Relaxed structures: Pnma Ca2Si(011) on Fm-3m Na2Te(110)

1 cell of Ca2Si(011) on 2 of Na2Te(110), with [100] along [001]; the film is strained by +0.1% and −4.8% in the plane and +1.4% along its normal. The learned potential PET-MAD placed the film on the substrate, for up to three pairs of terminations. DFT then relaxed up to 6 Å on each side of the interface, with the rest of the substrate held and the rest of the film rigid, and the same atoms of each slab alone.

The interface (48 Ca, 32 Na, 24 Si and 16 Te atoms), relaxed in r2SCAN+rVV10:
120
Lattice="0 7.2235 0 -10.2155 0 0 0 0 57.6" pbc="T T F"
Na -10.206 1.986 6.735
Na -5.098 1.986 6.735
Te -7.651 3.611 6.673
Te -2.543 3.611 6.673
Na -10.206 5.235 6.74
Na -5.099 5.235 6.74
Te -5.109 0.002 9.113
Te -0.001 0.002 9.113
Na -7.66 1.823 9.18
Na -2.553 1.823 9.18
Na -7.663 5.4 9.177
Na -2.555 5.4 9.177
Na -5.108 1.806 11.721
Na 0 1.806 11.721
Te -7.662 3.612 11.721
Te -2.554 3.612 11.721
Na -5.108 5.418 11.721
Na 0 5.418 11.721
Te -5.108 0 14.275
Te 0 0 14.275
Na -7.662 1.806 14.275
Na -2.554 1.806 14.275
Na -7.662 5.418 14.275
Na -2.554 5.418 14.275
Na -5.108 1.806 16.829
Na 0 1.806 16.829
Te -7.662 3.612 16.829
Te -2.554 3.612 16.829
Na -5.108 5.418 16.829
Na 0 5.418 16.829
Te -5.108 0 19.383
Te 0 0 19.383
Na -7.662 1.806 19.383
Na -2.554 1.806 19.383
Na -7.662 5.418 19.383
Na -2.554 5.418 19.383
Na -0.041 1.733 21.791
Na -5.149 5.492 21.792
Na -5.139 1.798 21.897
Na -0.031 5.427 21.898
Te -7.688 3.616 22.128
Te -2.579 3.61 22.124
Te -5.343 0.011 24.297
Te -0.238 7.216 24.296
Na -10.037 3.121 24.397
Na -4.921 4.103 24.397
Na -2.87 1.608 25.401
Na -7.977 5.615 25.384
Ca -7.036 1.963 26.187
Ca -1.929 5.266 26.188
Ca -10.012 0.611 27.237
Si -9.783 3.62 27.233
Si -4.675 3.607 27.233
Ca -4.906 6.614 27.237
Si -7.437 0.096 28.602
Ca -2.145 2.913 28.598
Ca -7.254 4.318 28.597
Si -2.329 7.134 28.601
Ca -5.178 1.722 29.8
Ca -0.071 5.508 29.804
Ca -9.242 1.943 30.356
Ca -4.136 5.285 30.358
Ca -2.067 0.617 31.472
Ca -7.174 6.613 31.474
Si -6.969 3.597 31.564
Si -1.864 3.639 31.565
Si -9.731 0.017 32.86
Si -4.615 7.198 32.859
Ca -4.412 2.979 32.958
Ca -9.514 4.237 32.958
Ca -7.451 1.683 34.073
Ca -2.335 5.541 34.074
Ca -1.304 1.933 34.65
Ca -6.412 5.296 34.654
Ca -4.343 0.64 35.767
Ca -9.452 6.602 35.77
Si -9.239 3.597 35.866
Si -4.133 3.639 35.866
Si -1.785 0.017 37.162
Si -6.885 7.198 37.161
Ca -6.681 2.979 37.26
Ca -1.568 4.237 37.259
Ca -9.72 1.683 38.375
Ca -4.605 5.541 38.375
Ca -3.574 1.933 38.952
Ca -8.682 5.296 38.956
Ca -6.613 0.64 40.069
Ca -1.506 6.602 40.072
Si -6.403 3.639 40.168
Si -1.293 3.597 40.168
Si -4.054 0.017 41.464
Si -9.155 7.198 41.462
Ca -8.951 2.979 41.561
Ca -3.837 4.237 41.561
Ca -1.774 1.683 42.677
Ca -6.875 5.541 42.677
Ca -5.843 1.933 43.254
Ca -0.736 5.296 43.258
Ca -8.882 0.64 44.37
Ca -3.775 6.602 44.373
Si -8.672 3.639 44.47
Si -3.562 3.597 44.47
Si -6.324 0.017 45.765
Si -1.208 7.198 45.764
Ca -1.005 2.979 45.863
Ca -6.107 4.237 45.863
Ca -4.076 1.654 47.041
Ca -9.181 5.568 47.032
Ca -8.049 1.806 47.491
Ca -2.941 5.413 47.488
Ca -0.91 0.931 48.713
Ca -6.02 6.279 48.714
Si -5.941 3.372 48.757
Si -0.832 3.842 48.752
Si -3.502 0.104 49.987
Si -8.607 7.111 49.984
Ca -3.358 3.152 50.18
Ca -8.473 4.064 50.179
Ca -6.156 1.238 50.995
Ca -1.049 5.978 50.993

The strained slab of Pnma Ca2Si(011) alone (48 Ca and 24 Si atoms), relaxed in r2SCAN+rVV10:
72
Lattice="0 7.2235 0 -10.2155 0 0 0 0 38.4" pbc="T T F"
Ca -7.16 2.395 6.89
Ca -2.052 4.836 6.889
Ca -9.97 0.431 7.661
Ca -4.863 6.799 7.659
Si -9.793 3.508 7.878
Si -4.686 3.723 7.876
Si -7.387 0.245 9.081
Si -2.28 6.986 9.08
Ca -2.172 2.683 9.157
Ca -7.28 4.549 9.157
Ca -5.248 1.803 10.368
Ca -0.141 5.429 10.371
Ca -9.25 1.957 10.822
Ca -4.144 5.274 10.825
Ca -2.088 0.594 12.01
Ca -7.196 6.639 12.012
Si -7.002 3.598 12.097
Si -1.897 3.641 12.097
Si -9.764 0.018 13.393
Si -4.648 7.199 13.392
Ca -4.445 2.98 13.491
Ca -9.547 4.238 13.49
Ca -7.484 1.684 14.606
Ca -2.368 5.542 14.607
Ca -1.337 1.935 15.183
Ca -6.445 5.297 15.187
Ca -4.376 0.641 16.3
Ca -9.485 6.603 16.303
Si -9.272 3.598 16.399
Si -4.166 3.641 16.399
Si -1.818 0.018 17.695
Si -6.918 7.199 17.694
Ca -6.714 2.98 17.792
Ca -1.601 4.238 17.792
Ca -9.753 1.684 18.908
Ca -4.638 5.542 18.908
Ca -3.607 1.935 19.485
Ca -8.715 5.297 19.489
Ca -6.646 0.641 20.601
Ca -1.539 6.603 20.604
Si -6.436 3.641 20.701
Si -1.326 3.598 20.701
Si -4.087 0.018 21.997
Si -9.188 7.199 21.995
Ca -8.984 2.98 22.094
Ca -3.87 4.238 22.094
Ca -1.807 1.684 23.21
Ca -6.907 5.542 23.21
Ca -5.877 1.935 23.787
Ca -0.769 5.297 23.791
Ca -8.915 0.641 24.903
Ca -3.808 6.603 24.906
Si -8.706 3.641 25.003
Si -3.595 3.598 25.003
Si -6.357 0.018 26.298
Si -1.242 7.199 26.297
Ca -1.038 2.98 26.396
Ca -6.14 4.238 26.396
Ca -4.109 1.655 27.574
Ca -9.214 5.569 27.565
Ca -8.082 1.807 28.024
Ca -2.974 5.414 28.021
Ca -0.943 0.932 29.246
Ca -6.053 6.281 29.247
Si -5.974 3.373 29.29
Si -0.865 3.843 29.285
Si -3.535 0.105 30.52
Si -8.64 7.112 30.517
Ca -3.392 3.154 30.713
Ca -8.506 4.065 30.712
Ca -6.189 1.24 31.527
Ca -1.082 5.979 31.526
